Relaxed structures: P42/mnm RuO2(101) on P-3m1 Pr2O2Se(0001)

4 cells of RuO2(101) on 7 of Pr2O2Se(0001), with [11-1] along [1-100]; the film is strained by +3.8% and −2.6% in the plane and −0.2% along its normal. The learned potential PET-MAD placed the film on the substrate, for up to three pairs of terminations. DFT then relaxed up to 6 Å on each side of the interface, with the rest of the substrate held and the rest of the film rigid, and the same atoms of each slab alone.

The interface (122 O, 42 Pr, 40 Ru and 21 Se atoms), relaxed in r2SCAN+rVV10:
225
Lattice="0 6.9774 0 -14.0994 -3.4887 0 0 0 46.08" pbc="T T F"
O -10.073 -1.165 6.705
O -6.044 -1.165 6.705
O -12.087 2.324 6.705
O -8.059 2.324 6.705
O -4.03 2.324 6.705
O -0.002 2.324 6.705
O -2.016 5.813 6.705
Pr -12.088 -2.326 7.268
Pr -10.074 1.163 7.268
Pr -6.045 1.163 7.268
Pr -2.017 1.163 7.268
Pr -8.06 4.651 7.268
Pr -4.031 4.651 7.268
Pr -0.003 4.651 7.268
Se -12.086 0.003 9.361
Se -8.058 0.003 9.361
Se -4.029 0.003 9.361
Se -0.001 0.003 9.361
Se -10.072 3.492 9.361
Se -6.044 3.492 9.361
Se -2.015 3.492 9.361
Pr -10.071 -1.163 11.453
Pr -6.043 -1.163 11.453
Pr -12.085 2.326 11.453
Pr -8.057 2.326 11.453
Pr -4.028 2.326 11.453
Pr 0 2.326 11.453
Pr -2.014 5.815 11.453
O -12.085 -2.326 12.067
O -10.071 1.163 12.067
O -6.043 1.163 12.067
O -2.014 1.163 12.067
O -8.057 4.652 12.067
O -4.028 4.652 12.067
O 0 4.652 12.067
O -10.071 -1.163 13.844
O -6.043 -1.163 13.844
O -12.085 2.326 13.844
O -8.057 2.326 13.844
O -4.028 2.326 13.844
O 0 2.326 13.844
O -2.014 5.815 13.844
Pr -12.085 -2.326 14.458
Pr -10.071 1.163 14.458
Pr -6.043 1.163 14.458
Pr -2.014 1.163 14.458
Pr -8.057 4.652 14.458
Pr -4.028 4.652 14.458
Pr 0 4.652 14.458
Se -12.085 0 16.496
Se -8.057 0 16.496
Se -4.028 0 16.496
Se 0 0 16.496
Se -10.071 3.489 16.496
Se -6.043 3.489 16.496
Se -2.014 3.489 16.496
Pr -10.071 -1.163 18.534
Pr -6.043 -1.163 18.534
Pr -12.085 2.326 18.534
Pr -8.057 2.326 18.534
Pr -4.028 2.326 18.534
Pr 0 2.326 18.534
Pr -2.014 5.815 18.534
O -12.085 -2.326 19.148
O -10.071 1.163 19.148
O -6.043 1.163 19.148
O -2.014 1.163 19.148
O -8.057 4.652 19.148
O -4.028 4.652 19.148
O 0 4.652 19.148
O -10.071 -1.163 20.925
O -6.043 -1.163 20.925
O -12.085 2.326 20.925
O -8.057 2.326 20.925
O -4.028 2.326 20.925
O 0 2.326 20.925
O -2.014 5.815 20.925
Pr -12.098 -2.318 21.541
Pr -10.102 1.176 21.531
Pr -6.043 1.166 21.54
Pr -1.996 1.154 21.542
Pr -4.007 4.641 21.547
Pr -8.064 4.656 21.532
Pr 0 4.654 21.545
Se -12.133 0.04 23.498
Se -0.043 -0.002 23.516
Se -4.037 -0.058 23.648
Se -8.141 0.073 23.574
Se -1.987 3.359 23.647
Se -10.015 3.584 23.551
Se -5.91 3.457 23.676
Pr -12.035 2.498 25.45
Pr -6.356 -1.177 25.552
Pr -7.963 2.39 25.591
Pr -2.068 5.666 25.565
Pr -10.301 -0.954 25.681
Pr -14.098 -1.111 25.891
Pr -3.865 1.964 25.936
O -12.233 -2.277 26.142
O -5.905 0.861 26.436
O -8.267 4.826 26.409
O -12.176 0.404 26.516
O -9.989 2.304 26.546
O -0.803 0.187 26.561
O -3.188 4.063 26.641
O -3.544 0.043 27.356
O -8.763 0.223 27.43
O -0.438 4.366 27.386
O -1.882 2.123 27.482
O -5.482 4.801 27.539
O -10.634 -1.651 27.842
O -7.421 2.679 27.821
O -12.357 2.82 27.834
Ru -12.278 -2.404 28.337
Ru -5.332 -0.376 28.289
Ru -1.789 0.381 28.329
Ru -12.717 1.081 28.275
Ru -9.131 1.918 28.326
Ru -2.169 3.846 28.337
Ru -8.808 -1.525 28.384
Ru -5.698 3.115 28.392
O -7.1 -1.127 29.107
O -12.893 -0.684 29.056
O -0.088 0.518 29.114
O -10.8 1.209 29.069
O -3.848 3.184 29.099
O -2.185 5.578 29.104
O -5.718 1.252 29.163
O -9.27 3.694 29.175
O -4.837 -1.175 30.049
O -2.745 0.75 30.033
O -9.68 -1.062 30.131
O -8.441 1.365 30.102
O -13.408 1.566 30.066
O -1.406 3.182 30.073
O -11.916 -2.927 30.18
O -6.34 3.385 30.175
Ru -13.717 -0.209 30.846
Ru -3.13 2.453 30.846
Ru -10.168 0.64 30.86
Ru -6.637 1.587 30.884
Ru -13.648 3.305 30.872
Ru -10.086 4.149 30.892
Ru -6.571 5.13 30.874
Ru -3.066 5.958 30.854
O -11.885 -0.083 31.605
O -4.82 1.731 31.645
O -1.28 6.08 31.632
O -14.022 -1.964 31.663
O -6.924 -0.173 31.678
O -10.488 2.374 31.656
O -3.434 4.174 31.652
O -8.302 4.347 31.652
O -10.904 -2.391 32.649
O -3.884 -0.635 32.621
O -2.532 1.827 32.634
O -7.429 1.974 32.634
O -0.364 3.717 32.613
O -9.574 0.07 32.662
O -13.095 2.683 32.659
O -6.039 4.451 32.669
Ru -11.292 -0.674 33.414
Ru -7.766 0.199 33.414
Ru -4.242 1.07 33.414
Ru -0.717 1.943 33.414
Ru -11.291 2.815 33.414
Ru -7.767 3.687 33.414
Ru -4.241 4.56 33.414
Ru -0.717 5.431 33.414
O -8.164 -1.583 34.177
O -12.985 -1.475 34.157
O -1.115 0.162 34.177
O -5.936 0.269 34.157
O -11.689 1.034 34.177
O -4.639 2.778 34.177
O -9.46 2.886 34.157
O -2.411 4.63 34.157
O -10.742 -1.317 35.195
O -3.692 0.427 35.195
O -8.564 0.579 35.166
O -1.514 2.323 35.166
O -7.217 3.043 35.195
O -12.089 3.195 35.166
O -0.167 4.788 35.195
O -5.039 4.94 35.166
Ru -12.424 -2.081 35.974
Ru -8.946 -1.174 35.952
Ru -5.374 -0.336 35.974
Ru -1.896 0.57 35.952
Ru -12.471 1.443 35.952
Ru -8.899 2.28 35.974
Ru -5.421 3.187 35.952
Ru -1.85 4.024 35.974
O -7.122 -1.043 36.7
O -12.776 -0.344 36.731
O -0.072 0.701 36.7
O -5.726 1.401 36.731
O -10.646 1.573 36.7
O -3.597 3.317 36.7
O -9.251 4.017 36.731
O -2.201 5.762 36.731
O -11.82 -2.719 37.748
O -4.77 -0.975 37.748
O -9.766 -0.751 37.695
O -2.716 0.994 37.695
O -8.295 1.642 37.748
O -13.291 1.866 37.695
O -1.246 3.386 37.748
O -6.241 3.61 37.695
Ru -13.723 -3.382 38.466
Ru -6.673 -1.637 38.466
Ru -13.496 -0.014 38.474
Ru -10.198 0.979 38.466
Ru -6.446 1.73 38.474
Ru -3.148 2.723 38.466
Ru -9.971 4.347 38.474
Ru -2.921 6.091 38.474
O -13.767 -1.702 39.23
O -6.718 0.043 39.23
O -11.787 0.311 39.182
O -4.737 2.055 39.182
O -10.242 2.659 39.23
O -3.193 4.404 39.23
O -8.262 4.671 39.182
O -1.212 6.416 39.182

The strained slab of P42/mnm RuO2(101) alone (80 O and 40 Ru atoms), relaxed in r2SCAN+rVV10:
120
Lattice="0 6.9774 0 -14.0994 -3.4887 0 0 0 25.6" pbc="T T F"
O -10.751 -1.6 7.039
O -3.701 0.144 7.039
O -8.771 0.41 6.993
O -1.721 2.154 6.993
O -7.226 2.761 7.039
O -12.295 3.026 6.993
O -0.176 4.505 7.039
O -5.246 4.77 6.993
Ru -12.333 -2.276 7.759
Ru -9.052 -1.268 7.751
Ru -5.283 -0.532 7.759
Ru -2.002 0.476 7.751
Ru -12.577 1.348 7.751
Ru -8.808 2.085 7.759
Ru -5.527 3.092 7.751
Ru -1.759 3.829 7.759
O -7.2 -1.189 8.476
O -12.776 -0.542 8.52
O -0.151 0.555 8.476
O -5.726 1.202 8.52
O -10.725 1.427 8.476
O -3.676 3.172 8.476
O -9.251 3.819 8.52
O -2.201 5.563 8.52
O -11.915 -2.901 9.518
O -4.865 -1.157 9.518
O -9.803 -0.966 9.485
O -2.754 0.778 9.485
O -8.39 1.459 9.518
O -13.328 1.651 9.485
O -1.34 3.204 9.518
O -6.279 3.395 9.485
Ru -10.129 0.768 10.246
Ru -3.079 2.512 10.246
Ru -13.654 3.384 10.246
Ru -6.604 5.128 10.246
Ru -13.623 -0.132 10.259
Ru -6.574 1.613 10.259
Ru -10.098 4.229 10.259
Ru -3.049 5.973 10.259
O -11.835 0.024 11.027
O -4.785 1.768 11.027
O -8.31 4.385 11.027
O -1.26 6.129 11.027
O -13.981 -1.895 11.056
O -6.931 -0.151 11.056
O -10.456 2.466 11.056
O -3.406 4.21 11.056
O -10.907 -2.332 12.022
O -3.857 -0.587 12.022
O -9.551 0.132 12.045
O -2.501 1.877 12.045
O -7.382 2.029 12.022
O -13.076 2.749 12.045
O -0.332 3.774 12.022
O -6.026 4.493 12.045
Ru -11.272 -0.62 12.806
Ru -7.746 0.253 12.806
Ru -4.222 1.125 12.806
Ru -0.697 1.998 12.806
Ru -11.271 2.87 12.806
Ru -7.747 3.741 12.806
Ru -4.221 4.614 12.806
Ru -0.697 5.486 12.806
O -12.965 -1.421 13.549
O -5.915 0.324 13.549
O -9.44 2.94 13.549
O -2.391 4.684 13.549
O -8.144 -1.528 13.569
O -1.095 0.216 13.569
O -11.669 1.088 13.569
O -4.619 2.833 13.569
O -10.722 -1.263 14.587
O -3.672 0.481 14.587
O -8.544 0.633 14.558
O -1.494 2.378 14.558
O -7.197 3.098 14.587
O -12.069 3.25 14.558
O -0.147 4.842 14.587
O -5.019 4.994 14.558
Ru -8.926 -1.12 15.344
Ru -1.876 0.625 15.344
Ru -12.451 1.497 15.344
Ru -5.401 3.241 15.344
Ru -12.404 -2.026 15.366
Ru -5.354 -0.282 15.366
Ru -8.879 2.335 15.366
Ru -1.829 4.079 15.366
O -7.101 -0.989 16.091
O -12.756 -0.289 16.123
O -0.052 0.755 16.091
O -5.706 1.455 16.123
O -10.626 1.628 16.091
O -3.577 3.372 16.091
O -9.231 4.072 16.123
O -2.181 5.816 16.123
O -11.8 -2.664 17.14
O -4.75 -0.92 17.14
O -9.746 -0.696 17.087
O -2.696 1.048 17.087
O -8.275 1.696 17.14
O -13.271 1.92 17.087
O -1.226 3.441 17.14
O -6.221 3.665 17.087
Ru -13.703 -3.327 17.858
Ru -6.653 -1.583 17.858
Ru -13.475 0.04 17.866
Ru -10.178 1.034 17.858
Ru -6.426 1.785 17.866
Ru -3.128 2.778 17.858
Ru -9.95 4.401 17.866
Ru -2.901 6.146 17.866
O -13.747 -1.647 18.622
O -6.698 0.097 18.622
O -11.767 0.365 18.574
O -4.717 2.11 18.574
O -10.222 2.714 18.622
O -3.173 4.458 18.622
O -8.242 4.726 18.574
O -1.192 6.47 18.574
